Relaxed surfaces of CdGa2Se4 (I-4)

Miller indices refer to the conventional cell with roughly a = 5.8 Å, c = 10.8 Å. A slab's termination, or an adsorbate's site, needn't be the most stable one. Unless it was free, the lattice is the bulk crystal's, which may come from another functional.

A (101) slab (3 Cd, 6 Ga and 12 Se atoms), relaxed in r2SCAN with the first 7 atoms held:
21
Lattice="5.8148 0 0 -2.9074 6.1385 0 0 0 28.3782" pbc="T T F"
Se 1.376 5.444 12.311
Cd 2.907 3.384 13
Se 1.326 1.349 13.644
Ga 0 5.765 14.28
Se -1.376 3.946 15.097
Ga 0 2.007 15.56
Se 4.489 0.046 16.067
Se 4.104 1.995 7.072
Cd 5.515 0.314 8.318
Se 1.339 4.132 8.525
Ga 2.976 2.41 9.052
Se 1.605 0.609 10.065
Ga -0.025 4.733 10.403
Se 4.474 2.808 10.978
Se 1.338 2.683 17.501
Cd 2.934 0.69 18.071
Se -1.48 4.687 18.725
Ga 0.029 2.899 19.505
Ga 2.575 5.14 20.178
Se 4.412 1.111 20.319
Se 1.443 3.485 21.335

A (100) slab (4 Cd, 8 Ga and 16 Se atoms), relaxed in r2SCAN:
28
Lattice="5.8148 0 0 0 10.8126 0 0 0 26.2655" pbc="T T F"
Se 1.177 6.657 7.034
Se 4.387 9.534 7.334
Ga 0.032 8.04 8.488
Cd 2.611 5.908 8.953
Ga 3.248 10.36 9.144
Se 4.248 1.504 10.074
Se 1.471 9.267 10.165
Se 1.36 3.925 10.287
Se 4.532 6.951 10.324
Ga 5.789 5.377 11.647
Cd 0.021 0.06 11.695
Ga 2.892 2.714 11.708
Se 1.362 6.885 12.977
Se 4.483 3.932 13.07
Se 4.24 9.338 13.195
Se 1.546 1.479 13.289
Cd 2.886 5.466 14.57
Ga 0.015 8.12 14.558
Ga 2.933 10.783 14.619
Se 4.19 1.545 15.941
Se 1.547 9.331 15.979
Se 1.437 3.86 16.101
Se 4.475 6.91 16.191
Ga 5.474 4.954 17.121
Cd 0.296 0.502 17.312
Ga 2.875 2.634 17.778
Se 4.335 4.127 18.932
Se 1.73 1.25 19.232

A (101) slab (3 Cd, 6 Ga and 12 Se atoms), relaxed in r2SCAN with the first 9 atoms held:
21
Lattice="5.8148 0 0 -2.9074 6.1385 0 0 0 29.0992" pbc="T T F"
Cd 2.907 3.384 11.667
Se 1.326 1.349 12.311
Ga 0 5.765 12.947
Se -1.376 3.946 13.764
Ga 0 2.007 14.227
Se 4.489 0.046 14.734
Se 1.376 2.69 16.1
Cd 2.907 0.63 16.788
Se -1.582 4.733 17.432
Se 1.512 4.193 7.325
Se 1.448 0.387 8.317
Ga 2.556 2.408 8.374
Ga -0.036 4.768 9.032
Se -1.283 2.719 9.682
Se 1.337 5.414 11.008
Ga -0.005 2.974 18.015
Se 4.409 1.194 18.917
Ga 2.964 5.441 19.366
Se 1.599 3.415 19.846
Cd -0.054 4.841 21.025
Se -2.099 6.033 21.56

A (103) slab (4 Cd, 8 Ga and 16 Se atoms), relaxed in r2SCAN with the first 11 atoms held:
28
Lattice="5.8148 0 0 -2.9074 10.2618 0 0 0 26.0733" pbc="T T F"
Ga 0 2.848 10.793
Se 4.439 4.759 11.359
Ga 0 6.744 11.559
Se -1.582 8.553 11.868
Cd 2.907 0.377 12.325
Se 1.376 2.505 12.756
Se 1.582 6.215 13.317
Ga 2.907 8.168 13.857
Se 1.532 10.078 14.423
Ga 0 1.801 14.623
Se 4.233 3.611 14.931
Se -1.473 5.952 7.031
Se -1.174 9.817 7.543
Ga -0.414 7.653 8.102
Se 1.359 3.177 8.766
Ga 2.659 1.193 8.874
Cd 3.006 5.306 9.153
Se 1.35 7.451 9.685
Se 4.552 0.819 10.225
Cd 0.017 5.616 15.437
Se -1.49 7.823 15.792
Se 1.568 1.308 16.37
Ga 2.996 3.227 17.035
Ga 2.658 7.278 17.423
Se 1.551 5.181 17.53
Cd 5.427 0.832 18.145
Se 1.851 8.744 18.925
Se 4.138 2.853 18.996

A (102) slab (6 Cd, 12 Ga and 24 Se atoms), relaxed in r2SCAN with the first 14 atoms held:
42
Lattice="5.8148 0 0 0 15.8796 0 0 0 24.6183" pbc="T T F"
Se 4.489 1.661 11.149
Ga 0 3.681 11.302
Ga 0 7.651 11.302
Se 4.233 9.486 11.256
Cd 0 11.621 11.302
Se 4.283 13.792 11.315
Se 4.439 5.665 11.489
Se 1.582 7.471 13.129
Se 1.326 15.297 13.236
Cd 2.907 1.552 13.282
Se 1.376 3.723 13.295
Ga 2.907 9.492 13.282
Ga 2.907 13.462 13.282
Se 1.532 11.476 13.469
Se 4.675 9.938 6.753
Se 4.324 6.08 6.997
Se 3.953 2.004 7.13
Se 4.311 13.732 7.335
Ga 5.402 7.919 7.75
Ga 5.575 11.779 7.785
Cd 5.546 0.242 7.91
Ga 2.966 1.922 9.242
Cd 2.999 5.745 9.189
Se 1.656 11.656 9.182
Se 1.307 3.694 9.263
Ga 2.887 13.77 9.334
Se 1.351 8.019 9.352
Se 1.586 15.744 9.634
Se 4.322 5.234 15.066
Se 4.47 13.285 15.096
Cd 5.795 7.392 15.248
Ga 0.029 3.252 15.267
Se 4.349 9.602 15.254
Ga 0.079 15.308 15.367
Se 4.396 1.38 15.474
Ga 2.57 5.225 16.591
Ga 2.689 9.366 16.925
Cd 2.535 13.201 16.907
Se 1.402 3.356 17.223
Se 1.614 7.264 17.415
Se 1.135 15.247 17.423
Se 1.827 11.024 18.151
